Relaxed structures: GaAs0.0625P0.9375/Al0.3125Ga0.6875P on GaP(110)

Each layer is strained to the substrate's lattice, and an alloy is one quasirandom cell.

A superlattice of the two layers (Al10As2Ga54P62), relaxed in r2SCAN:
128
Lattice="7.6863 0 0 0 10.87 0 0 0 30.8517" pbc="T T T"
Ga 7.685 10.833 0.912
Ga 3.844 0.002 0.964
P 1.93 4.092 0.961
P 5.756 4.091 0.96
Ga 0 5.442 0.968
Ga 3.844 5.456 0.957
P 1.93 9.497 0.957
P 5.756 9.496 0.957
As 0 1.355 2.888
P 3.843 1.357 2.895
Ga 1.963 2.756 2.896
Ga 5.723 2.756 2.894
P 0 6.795 2.897
P 3.844 6.796 2.896
Ga 1.921 8.154 2.895
Ga 5.765 8.154 2.896
Ga 3.843 0.003 4.827
P 1.928 4.086 4.833
P 5.758 4.087 4.831
Ga 0 5.438 4.824
Ga 3.843 5.447 4.83
P 1.929 9.499 4.831
P 5.757 9.499 4.831
Ga 0 10.836 4.864
P 0 1.358 6.752
P 3.843 1.358 6.753
Ga 1.924 2.72 6.755
Ga 5.762 2.72 6.754
P 0 6.792 6.753
P 3.843 6.791 6.754
Ga 1.929 8.143 6.753
Ga 5.757 8.143 6.753
Ga 0 10.836 8.64
Ga 3.843 0.003 8.68
P 1.928 4.086 8.677
P 5.758 4.086 8.676
Ga 0 5.439 8.683
Ga 3.843 5.448 8.678
P 1.93 9.499 8.675
P 5.757 9.499 8.675
As 0 1.354 10.617
P 3.843 1.357 10.611
Ga 1.963 2.755 10.615
Ga 5.723 2.755 10.614
P 0 6.794 10.611
P 3.843 6.795 10.614
Ga 1.921 8.154 10.612
Ga 5.765 8.154 10.612
Ga 3.843 0.003 12.542
P 1.929 4.091 12.548
P 5.757 4.091 12.548
Ga 0 5.44 12.54
P 1.93 9.497 12.549
Ga 3.843 5.452 12.551
P 5.756 9.498 12.55
Ga 0 10.834 12.593
P -0.001 1.359 14.484
P 3.844 1.359 14.468
Ga 1.923 2.72 14.466
Ga 5.763 2.721 14.465
P 0 6.79 14.47
P 3.843 6.789 14.483
Ga 1.926 8.144 14.473
Ga 5.76 8.144 14.475
Al -0.001 0.002 16.406
P 1.921 4.073 16.396
P 5.765 4.071 16.396
Ga 3.845 5.428 16.402
Ga 7.685 5.433 16.397
P 1.921 9.51 16.398
P 5.765 9.509 16.4
Al 3.844 10.869 16.396
P 0 1.36 18.33
P 3.843 1.358 18.324
Ga 1.923 2.723 18.326
Ga 5.764 2.722 18.328
P 0 6.79 18.325
P 3.843 6.788 18.325
Ga 5.763 8.147 18.325
Al 1.923 8.151 18.324
Al -0.001 0.003 20.255
Ga 3.846 0 20.252
P 1.922 4.079 20.252
P 5.764 4.077 20.254
Ga 3.845 5.435 20.251
Ga 7.684 5.435 20.251
P 1.921 9.509 20.252
P 5.766 9.507 20.251
P 3.844 1.358 22.18
P 7.685 1.36 22.179
Al 1.921 2.721 22.177
Ga 5.763 2.723 22.178
P 3.844 6.789 22.179
P 7.685 6.79 22.178
Ga 1.923 8.148 22.177
Ga 5.763 8.149 22.178
Al 7.685 -0.001 24.103
P 1.923 4.077 24.105
P 5.764 4.076 24.106
Ga 3.845 5.436 24.107
Ga 7.685 5.436 24.108
P 1.922 9.508 24.106
P 5.765 9.506 24.108
Al 3.845 10.867 24.105
P 0 1.36 26.027
P 3.843 1.358 26.034
Ga 1.923 2.723 26.034
Ga 5.764 2.722 26.035
P 0 6.791 26.036
P 3.843 6.789 26.033
Ga 5.763 8.147 26.034
Al 1.923 8.151 26.034
Ga 3.846 0.001 27.963
Al 7.685 0.004 27.953
P 1.921 4.074 27.963
P 5.765 4.073 27.963
Ga 3.845 5.431 27.956
Ga 7.684 5.434 27.961
P 1.921 9.511 27.959
P 5.766 9.509 27.957
P 3.843 1.358 29.891
P 7.685 1.36 29.874
Al 1.922 2.721 29.892
Ga 5.762 2.721 29.892
P -0.001 6.792 29.887
P 3.843 6.791 29.876
Ga 1.926 8.147 29.883
Ga 5.76 8.148 29.881
